Relaxed structures from a DFT study of TiCpCl adsorbed on Si-terminated C54-TiSi2(111) precovered with 8.8 Si per nm²

They can include metastable forms and reference structures, such as a clean host or a free molecule. Learned potentials proposed many of the starting structures, and made any amorphous part.

A slab (C5ClH5Si60Ti25), relaxed in rev-vdW-DF2 with the first 30 atoms held:
96
Lattice="11.8869 0 0 -3.2621 11.4608 0 0 0 25" pbc="T T F"
Si 0.07 2.651 6
Si 6.014 2.651 6
Si 2.945 6.471 6
Si 8.889 6.471 6
Si -0.123 10.292 6
Si 5.82 10.292 6
Si 3.042 1.896 6.934
Si 8.986 1.896 6.934
Si -0.026 5.716 6.934
Si 5.917 5.716 6.934
Si 2.849 9.536 6.934
Si 8.792 9.536 6.934
Ti 5.072 0.384 7.256
Ti 11.016 0.384 7.256
Ti 2.004 4.204 7.256
Ti 7.947 4.204 7.256
Ti -1.065 8.024 7.256
Ti 4.879 8.024 7.256
Ti -0.968 3.448 8.19
Ti 4.975 3.448 8.19
Ti 1.907 7.269 8.19
Ti 7.85 7.269 8.19
Ti -1.162 11.089 8.19
Ti 4.782 11.089 8.19
Si 1.062 1.936 8.512
Si 7.005 1.936 8.512
Si 3.937 5.757 8.512
Si 9.88 5.757 8.512
Si 0.868 9.577 8.512
Si 6.812 9.577 8.512
Si 4.017 1.18 9.429
Si 9.957 1.191 9.422
Si 0.953 5.001 9.429
Si 6.886 5.008 9.426
Si -2.125 8.826 9.43
Si 3.821 8.823 9.435
Si 2.918 3.44 9.698
Si 8.858 3.445 9.7
Si -0.155 7.262 9.7
Si 5.791 7.264 9.71
Si 2.723 11.085 9.706
Si 8.66 11.08 9.7
Si -0.033 2.662 10.671
Si 5.912 2.654 10.667
Si 2.839 6.474 10.68
Si 8.774 6.477 10.679
Si -0.232 10.29 10.687
Si 5.711 10.295 10.685
Ti 2.02 1.152 10.986
Ti 7.979 1.157 11
Ti -1.048 4.985 10.979
Ti 4.901 4.968 11.003
Ti 1.828 8.797 10.998
Ti 7.765 8.8 11.005
Ti 4.942 0.381 11.947
Ti 10.881 0.397 11.927
Ti 1.871 4.202 11.92
Ti 7.814 4.217 11.929
Ti -1.218 8.018 11.923
Ti 4.74 8.03 11.961
Si 3.915 2.728 12.136
Si 9.878 2.767 12.167
Si 0.85 6.558 12.167
Si 6.801 6.562 12.179
Si -2.215 10.38 12.17
Si 3.711 10.386 12.197
Si 1 1.92 13.182
Si 6.916 1.963 13.15
Si 3.829 5.701 13.195
Si 9.785 5.72 13.195
Si 0.755 9.528 13.211
Si 6.749 9.598 13.229
Si 8.846 0.444 13.546
Si 2.65 8.004 13.525
Si 2.858 0.407 13.558
Si 5.754 4.247 13.58
Si -0.194 4.258 13.554
Si 8.609 8.062 13.56
Si 4.803 1.945 14.347
Si 10.807 1.979 14.311
Si 1.736 5.774 14.345
Si 4.615 9.542 14.349
Si -1.357 9.601 14.336
Si 7.692 5.787 14.353
Ti 6.79 0.354 15.365
H 8.563 2.81 15.908
Cl 1.721 10.418 15.91
H 9.631 0.399 16.5
C 8.074 2.012 16.463
C 8.634 0.739 16.767
C 6.772 2.063 17.023
H 6.092 2.909 16.977
C 7.673 0.007 17.512
C 6.526 0.826 17.671
H 4.52 10.447 17.87
H 5.603 0.541 18.166

A slab (C5ClH5Si60Ti25), relaxed in rev-vdW-DF2 with the first 30 atoms held:
96
Lattice="11.8869 0 0 -3.2621 11.4608 0 0 0 25" pbc="T T F"
Si 0.07 2.651 6
Si 6.014 2.651 6
Si 2.945 6.471 6
Si 8.889 6.471 6
Si -0.123 10.292 6
Si 5.82 10.292 6
Si 3.042 1.896 6.934
Si 8.986 1.896 6.934
Si -0.026 5.716 6.934
Si 5.917 5.716 6.934
Si 2.849 9.536 6.934
Si 8.792 9.536 6.934
Ti 5.072 0.384 7.256
Ti 11.016 0.384 7.256
Ti 2.004 4.204 7.256
Ti 7.947 4.204 7.256
Ti -1.065 8.024 7.256
Ti 4.879 8.024 7.256
Ti -0.968 3.448 8.19
Ti 4.975 3.448 8.19
Ti 1.907 7.269 8.19
Ti 7.85 7.269 8.19
Ti -1.162 11.089 8.19
Ti 4.782 11.089 8.19
Si 1.062 1.936 8.512
Si 7.005 1.936 8.512
Si 3.937 5.757 8.512
Si 9.88 5.757 8.512
Si 0.868 9.577 8.512
Si 6.812 9.577 8.512
Si 4.012 1.186 9.43
Si 9.958 1.182 9.435
Si 0.945 5.011 9.422
Si 6.892 5 9.429
Si -2.126 8.828 9.426
Si 3.828 8.821 9.429
Si 2.911 3.439 9.7
Si 8.86 3.444 9.706
Si -0.154 7.266 9.7
Si 5.793 7.26 9.699
Si 2.72 11.082 9.7
Si 8.666 11.084 9.711
Si 5.905 2.65 10.687
Si -0.039 2.655 10.685
Si 2.842 6.482 10.671
Si 8.787 6.474 10.667
Si -0.238 10.298 10.679
Si 5.714 10.294 10.68
Ti 2.015 1.159 11.005
Ti 7.965 1.157 10.999
Ti -1.033 4.977 11
Ti 4.895 4.972 10.986
Ti 1.827 8.805 10.979
Ti 7.776 8.788 11.003
Ti 4.92 0.378 11.923
Ti 1.869 4.216 11.927
Ti 7.817 4.2 11.947
Ti -1.197 8.037 11.929
Ti 4.746 8.022 11.92
Ti 10.877 0.39 11.961
Si 6.79 6.548 12.137
Si 3.922 2.74 12.17
Si 9.849 2.745 12.197
Si 0.866 6.587 12.166
Si -2.212 10.382 12.18
Si 3.725 10.378 12.166
Si 6.892 1.888 13.212
Si 0.999 1.957 13.23
Si 3.874 5.74 13.182
Si 9.792 5.782 13.151
Si 0.773 9.541 13.195
Si 6.704 9.52 13.195
Si 8.786 0.362 13.525
Si -0.165 4.264 13.547
Si 2.859 0.421 13.56
Si 5.733 4.228 13.558
Si 2.681 8.078 13.554
Si 8.629 8.066 13.58
Si 10.752 1.9 14.349
Si 4.78 1.959 14.335
Si 1.795 5.802 14.311
Si 7.678 5.764 14.346
Si 4.611 9.595 14.345
Si -1.32 9.607 14.353
Ti 9.665 4.172 15.364
Cl 7.856 2.774 15.909
H -0.47 6.64 15.91
H 0.623 4.237 16.49
C -0.948 5.836 16.465
C -0.376 4.567 16.762
C 9.637 5.873 17.031
H 8.949 6.712 16.992
C 10.56 3.823 17.509
C 9.406 4.631 17.676
H 10.683 2.803 17.862
H 8.489 4.335 18.176

A slab (C5ClH5Si60Ti25), relaxed in rev-vdW-DF2 with the first 30 atoms held:
96
Lattice="11.8869 0 0 -3.2621 11.4608 0 0 0 25" pbc="T T F"
Si 0.07 2.651 6
Si 6.014 2.651 6
Si 2.945 6.471 6
Si 8.889 6.471 6
Si -0.123 10.292 6
Si 5.82 10.292 6
Si 3.042 1.896 6.934
Si 8.986 1.896 6.934
Si -0.026 5.716 6.934
Si 5.917 5.716 6.934
Si 2.849 9.536 6.934
Si 8.792 9.536 6.934
Ti 5.072 0.384 7.256
Ti 11.016 0.384 7.256
Ti 2.004 4.204 7.256
Ti 7.947 4.204 7.256
Ti -1.065 8.024 7.256
Ti 4.879 8.024 7.256
Ti -0.968 3.448 8.19
Ti 4.975 3.448 8.19
Ti 1.907 7.269 8.19
Ti 7.85 7.269 8.19
Ti -1.162 11.089 8.19
Ti 4.782 11.089 8.19
Si 1.062 1.936 8.512
Si 7.005 1.936 8.512
Si 3.937 5.757 8.512
Si 9.88 5.757 8.512
Si 0.868 9.577 8.512
Si 6.812 9.577 8.512
Si 4.013 1.18 9.428
Si 9.964 1.181 9.425
Si 0.943 5.005 9.424
Si 6.893 5.01 9.436
Si -2.124 8.827 9.428
Si 3.819 8.825 9.424
Si 2.908 3.443 9.697
Si 8.862 3.437 9.703
Si -0.161 7.265 9.702
Si 5.789 7.27 9.7
Si 2.724 11.084 9.703
Si 8.67 11.081 9.703
Si -0.037 2.647 10.68
Si 5.904 2.647 10.681
Si 2.818 6.485 10.665
Si 8.778 6.468 10.69
Si -0.235 10.298 10.683
Si 5.716 10.29 10.683
Ti 2.031 1.158 11.003
Ti 7.976 1.156 10.985
Ti -1.048 4.97 10.99
Ti 4.886 4.982 10.993
Ti 1.828 8.81 10.991
Ti 7.786 8.797 11.018
Ti 4.944 0.391 11.941
Ti 10.89 0.376 11.927
Ti 1.839 4.203 11.931
Ti 7.837 4.209 11.929
Ti -1.214 8.032 11.94
Ti 4.738 8.038 11.934
Si 3.909 2.742 12.164
Si 9.879 2.728 12.186
Si 0.837 6.571 12.172
Si 6.789 6.567 12.168
Si -2.206 10.388 12.187
Si 3.733 10.391 12.177
Si 3.714 5.805 13.082
Si 0.966 1.879 13.201
Si 6.97 1.925 13.2
Si 9.848 5.754 13.217
Si 6.711 9.537 13.21
Si 0.758 9.558 13.19
Si 5.643 4.3 13.364
Si 8.838 0.417 13.557
Si 2.903 0.453 13.618
Si -0.221 4.215 13.566
Si 2.668 8.106 13.569
Si 8.634 8.072 13.641
Si 4.855 1.997 14.331
Si 7.71 5.756 14.291
Si 10.77 1.94 14.363
Si 1.684 5.819 14.351
Si -1.324 9.617 14.354
Si 4.611 9.621 14.355
Ti 6.382 3.895 15.733
H 4.628 6.46 15.85
H 3.333 4.121 16.191
Cl 8.208 2.746 16.401
C 4.939 5.642 16.496
C 4.257 4.417 16.683
C 6.112 5.622 17.302
H 6.844 6.422 17.382
C 5.003 3.635 17.605
H 4.756 2.627 17.931
C 6.139 4.387 18.002
H 6.917 4.056 18.681

A slab (C5ClH5Si60Ti25), relaxed in rev-vdW-DF2 with the first 30 atoms held:
96
Lattice="11.8869 0 0 -3.2621 11.4608 0 0 0 25" pbc="T T F"
Si 0.07 2.651 6
Si 6.014 2.651 6
Si 2.945 6.471 6
Si 8.889 6.471 6
Si -0.123 10.292 6
Si 5.82 10.292 6
Si 3.042 1.896 6.934
Si 8.986 1.896 6.934
Si -0.026 5.716 6.934
Si 5.917 5.716 6.934
Si 2.849 9.536 6.934
Si 8.792 9.536 6.934
Ti 5.072 0.384 7.256
Ti 11.016 0.384 7.256
Ti 2.004 4.204 7.256
Ti 7.947 4.204 7.256
Ti -1.065 8.024 7.256
Ti 4.879 8.024 7.256
Ti -0.968 3.448 8.19
Ti 4.975 3.448 8.19
Ti 1.907 7.269 8.19
Ti 7.85 7.269 8.19
Ti -1.162 11.089 8.19
Ti 4.782 11.089 8.19
Si 1.062 1.936 8.512
Si 7.005 1.936 8.512
Si 3.937 5.757 8.512
Si 9.88 5.757 8.512
Si 0.868 9.577 8.512
Si 6.812 9.577 8.512
Si 4.02 1.181 9.425
Si 9.957 1.18 9.428
Si 0.95 5.01 9.437
Si 6.887 5.005 9.424
Si -2.125 8.825 9.425
Si 3.82 8.827 9.428
Si 2.918 3.437 9.703
Si 8.852 3.443 9.697
Si -0.155 7.27 9.7
Si 5.782 7.265 9.702
Si 2.727 11.081 9.703
Si 8.667 11.084 9.704
Si -0.04 2.647 10.681
Si 5.906 2.646 10.68
Si 2.835 6.469 10.69
Si 8.76 6.484 10.665
Si -0.228 10.29 10.683
Si 5.709 10.298 10.684
Ti 2.032 1.156 10.986
Ti 7.975 1.159 11.003
Ti -1.057 4.982 10.992
Ti 4.896 4.969 10.989
Ti 1.842 8.798 11.018
Ti 7.771 8.81 10.991
Ti 4.945 0.376 11.927
Ti 10.887 0.391 11.942
Ti 1.894 4.21 11.929
Ti 7.781 4.202 11.93
Ti -1.205 8.038 11.934
Ti 4.73 8.033 11.94
Si 3.936 2.728 12.186
Si 9.853 2.742 12.165
Si 0.846 6.567 12.166
Si 6.78 6.57 12.175
Si -2.21 10.391 12.178
Si 3.738 10.389 12.188
Si 9.655 5.803 13.078
Si 1.024 1.926 13.2
Si 6.908 1.878 13.201
Si 3.907 5.755 13.215
Si 0.767 9.537 13.21
Si 6.702 9.558 13.191
Si -0.299 4.302 13.363
Si 2.894 0.418 13.557
Si 8.847 0.456 13.619
Si 5.723 4.215 13.565
Si 2.691 8.073 13.64
Si 8.611 8.105 13.569
Si 10.798 2.003 14.335
Si 1.769 5.759 14.288
Si 4.826 1.94 14.364
Si 7.63 5.814 14.353
Si -1.333 9.62 14.355
Si 4.619 9.618 14.354
Ti 0.441 3.914 15.736
H -1.415 6.415 15.815
H 9.289 4.039 16.283
Cl 2.248 2.738 16.406
C -1.046 5.634 16.476
C 10.216 4.39 16.731
C 0.15 5.695 17.244
H 0.845 6.53 17.274
C -0.865 3.678 17.66
H 10.831 2.673 18.032
C 0.25 4.491 17.989
H 1.063 4.218 18.655
